Relaxed structures: In0.25Ga0.75As0.4375P0.5625/In0.5Ga0.5As0.1875P0.8125 on GaAs(001)

Each layer is strained to the substrate's lattice, and an alloy is one quasirandom cell.

A superlattice of the two layers (As15Ga28In20P33), relaxed in r2SCAN:
96
Lattice="7.9917 0 0 0 7.9917 0 0 0 34.1047" pbc="T T T"
Ga 0.04 7.941 0.622
Ga 0.064 4.06 0.722
Ga 3.935 4.057 0.746
Ga 3.96 7.948 0.702
As 6.027 7.88 2.008
P 1.99 4.112 2.106
As 6.003 4.111 2.068
As 1.966 7.902 2.092
In 1.939 2.046 3.539
In 6.06 1.977 3.531
Ga 1.976 5.969 3.567
Ga 6.015 6.017 3.565
P 7.98 5.981 4.928
P 4.005 6.066 4.852
As 3.998 1.907 5.056
P 0.004 2.014 5.129
Ga 0.027 7.941 6.307
Ga 7.975 4.047 6.361
In 4.029 4.085 6.422
Ga 3.969 7.88 6.365
P 1.975 7.865 7.649
P 1.881 4.104 7.737
As 6.02 7.964 7.746
P 6.124 4.007 7.832
In 1.94 1.966 9.083
Ga 1.917 6.007 9.092
Ga 6.075 5.957 9.146
Ga 6.07 2.025 9.152
As 3.984 5.977 10.426
P 0.012 6.006 10.497
As 4.075 2.01 10.559
P 7.921 1.985 10.617
Ga 0.029 4.045 11.852
Ga 3.954 4.045 11.911
Ga 4.019 7.94 11.866
Ga 7.965 7.941 11.868
P 1.977 4.088 13.211
As 6.004 4.093 13.245
As 2.004 7.891 13.223
As 5.983 7.883 13.3
In 1.971 2.037 14.673
Ga 2 5.94 14.686
In 6.013 2.016 14.78
Ga 5.981 5.96 14.782
P 0.023 5.986 16.017
P 3.963 5.908 16.081
P 0.04 1.985 16.247
As 3.946 2.082 16.315
In 0.071 4.058 17.642
Ga 3.924 4.107 17.623
In 0.035 7.913 17.663
In 3.97 7.882 17.689
As 5.884 4.038 19.03
P 2.114 4.126 19.135
P 1.997 7.869 19.244
P 6.005 7.964 19.156
In 2.041 2.027 20.577
In 5.95 2.007 20.629
Ga 2.039 5.97 20.615
In 5.965 5.993 20.694
P 0.134 5.896 21.992
P 0.017 2.098 22.078
P 3.868 6 22.112
P 3.974 1.979 22.201
Ga 0.087 4.03 23.409
Ga 3.915 4.015 23.431
In 0.035 7.96 23.452
Ga 3.944 7.956 23.482
As 6.001 4.103 24.709
P 1.994 4.002 24.827
P 5.885 7.881 24.818
P 2.092 7.989 24.924
Ga 1.995 2.02 26.165
In 5.991 1.992 26.211
Ga 2.018 5.976 26.191
Ga 5.95 5.998 26.221
P 0.002 6.017 27.45
P 0.124 1.982 27.56
P 3.971 5.913 27.571
As 3.867 2.1 27.691
In 0.079 4.037 29.001
Ga 3.908 4.091 29.066
In 3.96 7.926 29.111
In 0.054 7.958 29.066
As 5.909 3.995 30.419
P 6.014 0.022 30.545
P 2.078 4.125 30.555
P 1.994 7.89 30.671
In 2.022 2.039 32.014
Ga 2.015 5.978 32.023
In 5.985 6.001 32.027
In 5.974 2.011 32.078
P 0.107 5.965 33.408
P 3.896 5.99 33.455
P 0.025 2.035 33.562
P 3.973 2.016 33.613
